Relaxed crystal structures

BiIr2O6 (P-31m), relaxed in r2SCAN+rVV10:
{"group": "P-31m", "cell": {"a": 5.265, "c": 4.75}, "sites": [["Bi", "1a", 0, 0, 0], ["Ir", "2d", "1/3", "2/3", 0.5], ["O", "6k", 0.367, 0, 0.2783]]}

Ir2SbO6 (C2/m), relaxed in r2SCAN+rVV10:
{"group": "C2/m", "cell": {"a": 5.279, "b": 8.52, "c": 4.322, "beta": 91.08}, "sites": [["Ir", "4g", 0, 0.3394, 0], ["Sb", "2c", 0, 0, 0.5], ["O", "4i", 0.3298, 0, 0.2747], ["O", "8j", 0.1669, 0.1714, 0.758]]}

BiCo2O6 (P-31m), relaxed in r2SCAN+rVV10:
{"group": "P-31m", "cell": {"a": 4.852, "c": 4.568}, "sites": [["Bi", "1a", 0, 0, 0], ["Co", "2d", "1/3", "2/3", 0.5], ["O", "6k", 0.3734, 0, 0.2764]]}

Ir2AsO6 (C2/m), relaxed in r2SCAN+rVV10:
{"group": "C2/m", "cell": {"a": 5.202, "b": 8.296, "c": 4.167, "beta": 91.52}, "sites": [["Ir", "4g", 0, 0.3416, 0], ["As", "2c", 0, 0, 0.5], ["O", "4i", 0.318, 0, 0.2912], ["O", "8j", 0.1602, 0.1672, 0.7515]]}

Co2SbO6 (P-31m), relaxed in r2SCAN+rVV10:
{"group": "P-31m", "cell": {"a": 4.759, "c": 4.281}, "sites": [["Sb", "1a", 0, 0, 0], ["Co", "2d", "1/3", "2/3", 0.5], ["O", "6k", 0.3513, 0, 0.2597]]}

SnIr2O6 (P-31m), relaxed in r2SCAN+rVV10:
{"group": "P-31m", "cell": {"a": 5.081, "c": 4.461}, "sites": [["Sn", "1a", 0, 0, 0], ["Ir", "2d", "1/3", "2/3", 0.5], ["O", "6k", 0.3444, 0, 0.2539]]}

GeIr2O6 (C2/m), relaxed in r2SCAN+rVV10:
{"group": "C2/m", "cell": {"a": 4.768, "b": 8.797, "c": 4.267, "beta": 91.05}, "sites": [["Ge", "2a", 0, 0, 0], ["Ir", "4h", 0, 0.3295, 0.5], ["O", "4i", 0.3332, 0, 0.2552], ["O", "8j", 0.1664, 0.1613, 0.7699]]}

GeIr2O6 (C2/m), relaxed in r2SCAN+rVV10:
{"group": "C2/m", "cell": {"a": 5.208, "b": 8.134, "c": 4.188, "beta": 91.5}, "sites": [["Ir", "4g", 0, 0.345, 0], ["Ge", "2c", 0, 0, 0.5], ["O", "4i", 0.3196, 0, 0.2897], ["O", "8j", 0.1584, 0.1671, 0.7574]]}

SnIr2O6 (C2/m), relaxed in r2SCAN+rVV10:
{"group": "C2/m", "cell": {"a": 5.311, "b": 8.279, "c": 4.476, "beta": 90.97}, "sites": [["Ir", "4g", 0, 0.3449, 0], ["Sn", "2c", 0, 0, 0.5], ["O", "4i", 0.3349, 0, 0.2764], ["O", "8j", 0.1661, 0.1731, 0.773]]}

GeO (P4/nmm), relaxed in r2SCAN+rVV10:
{"group": "P4/nmm", "origin": 1, "cell": {"a": 3.553, "c": 4.323}, "sites": [["O", "2a", 0, 0, 0], ["Ge", "2c", 0, 0.5, 0.2378]]}

Ir2AsO6 (C2/m), relaxed in PBEsol:
{"group": "C2/m", "cell": {"a": 5.292, "b": 8.292, "c": 4.403, "beta": 90.45}, "sites": [["Ir", "4g", 0, 0.3442, 0], ["As", "2c", 0, 0, 0.5], ["O", "4i", 0.3402, 0, 0.2844], ["O", "8j", 0.1688, 0.1735, 0.7719]]}
